Relaxed structures: Zn0.375Cd0.625S/Hg0.1875Zn0.8125S0.5625Se0.4375 on GaAs(001)

Each layer is strained to the substrate's lattice, and an alloy is one quasirandom cell.

Bulk Hg0.1875Zn0.8125S0.5625Se0.4375, strained in its (001) plane (3 Hg, 9 S, 7 Se and 13 Zn atoms), relaxed in r2SCAN+rVV10:
32
Lattice="7.9917 0 0 0 7.9917 0 0 0 10.9992" pbc="T T T"
Hg 7.935 7.939 0.618
Zn 4.083 0.037 0.715
Zn 7.965 4.012 0.725
Zn 4.019 3.958 0.779
S 1.992 3.987 1.992
S 5.999 4.002 2.035
Se 2.094 0.032 2.134
S 5.902 0.025 2.172
Zn 5.96 5.967 3.31
Zn 1.965 2.127 3.427
Zn 6.018 2.066 3.387
Zn 2.033 5.898 3.358
S 7.977 2.181 4.677
Se 7.973 5.857 4.665
Se 4.002 2.036 4.82
Se 4.019 5.952 4.789
Hg 7.945 0.074 6.074
Zn 7.96 3.962 6.211
Zn 4.023 7.972 6.158
Zn 4.018 4.009 6.267
S 1.982 4.08 7.451
S 5.996 3.967 7.556
Se 2.083 7.872 7.604
Se 5.896 0.014 7.722
Zn 6.021 5.864 8.94
Hg 2.052 2.073 9.034
Zn 5.963 2.114 9.009
Zn 1.967 5.855 8.96
S 7.984 5.815 10.223
S 7.862 2.15 10.34
Se 4.004 5.952 10.359
S 4.142 2.029 10.475

A superlattice of the two layers (15 Cd, 4 Hg, 37 S, 11 Se and 29 Zn atoms), relaxed in r2SCAN:
96
Lattice="7.9917 0 0 0 7.9917 0 0 0 33.6381" pbc="T T T"
Zn -0.001 0.124 0.675
Cd 7.976 3.896 0.72
Cd 3.981 0.061 0.774
Cd 4 3.931 0.865
S 1.841 0.15 2.134
S 6.133 0.152 2.123
S 1.952 3.868 2.315
S 6.028 3.872 2.331
Zn 6.031 1.949 3.641
Zn 1.938 1.954 3.642
Cd 1.925 6.058 3.57
Cd 6.046 6.071 3.572
S 3.984 1.86 4.852
S 7.979 1.987 5
S 3.985 6.109 5.013
S 7.981 5.994 5.17
Zn 3.975 0.028 6.322
Zn 7.969 0.03 6.336
Cd 3.989 3.944 6.325
Zn 7.978 3.958 6.341
S 1.978 0.014 7.578
S 5.976 0.015 7.582
S 1.866 3.996 7.719
S 6.108 3.996 7.726
Cd 1.931 1.952 9.186
Cd 6.055 1.952 9.195
Cd 1.934 6.055 9.201
Cd 6.051 6.056 9.207
S 3.991 1.971 10.615
S 3.991 6.03 10.676
S 0.002 1.869 10.809
S 0.001 6.147 10.865
Cd 3.989 3.97 12.118
Cd 3.999 0.04 12.23
Cd 0.016 3.983 12.2
Zn 0.01 0.048 12.27
S 1.905 0.125 13.666
S 6.101 0.121 13.655
S 2.04 3.902 13.704
S 5.963 3.894 13.672
Zn 5.992 2.019 15.043
Cd 5.98 6 15.047
Zn 2.019 2.014 15.067
Cd 2.031 6.018 15.08
S 0.001 2.138 16.3
S 4.017 1.984 16.378
S 7.99 5.858 16.534
S 4.02 6.017 16.628
Zn 4.07 0.077 17.783
Hg 7.965 0.075 17.775
Zn 0.003 3.931 17.811
Zn 4.012 3.935 17.753
S 2.027 3.945 19.06
S 5.981 3.942 19.058
S 5.886 0.046 19.242
Se 2.128 0.04 19.257
Zn 5.959 5.942 20.328
Zn 2.048 5.868 20.412
Zn 1.98 2.126 20.533
Zn 6.001 2.058 20.472
Se 7.969 5.842 21.7
S 7.972 2.17 21.754
Se 4.036 5.945 21.843
Se 4.009 2.036 21.919
Hg 7.938 0.047 23.139
Zn 4.028 7.963 23.227
Zn 4.023 4.017 23.336
Zn 7.961 3.96 23.268
S 1.984 4.079 24.512
S 5.999 3.972 24.62
Se 2.084 7.871 24.674
Se 5.895 0.013 24.802
Zn 1.974 5.851 26.021
Zn 6.019 5.858 26.012
Hg 2.068 2.075 26.109
Zn 5.964 2.128 26.079
S 7.988 5.792 27.275
S 7.866 2.16 27.408
Se 4.006 5.924 27.44
S 4.152 2.052 27.573
Hg 7.935 7.924 28.637
Zn 4.089 0.027 28.762
Zn 7.962 4.016 28.805
Zn 4.027 3.964 28.927
S 1.95 3.989 30.113
Se 2.089 7.983 30.149
S 6.045 4.017 30.178
S 5.915 7.978 30.203
Zn 6.07 1.999 31.428
Zn 1.91 2.057 31.454
Zn 1.981 5.915 31.464
Zn 6.003 6.002 31.464
Se 3.996 2.041 32.721
S 7.982 1.91 32.79
Se 3.991 5.955 32.85
Se 7.99 6.083 32.905
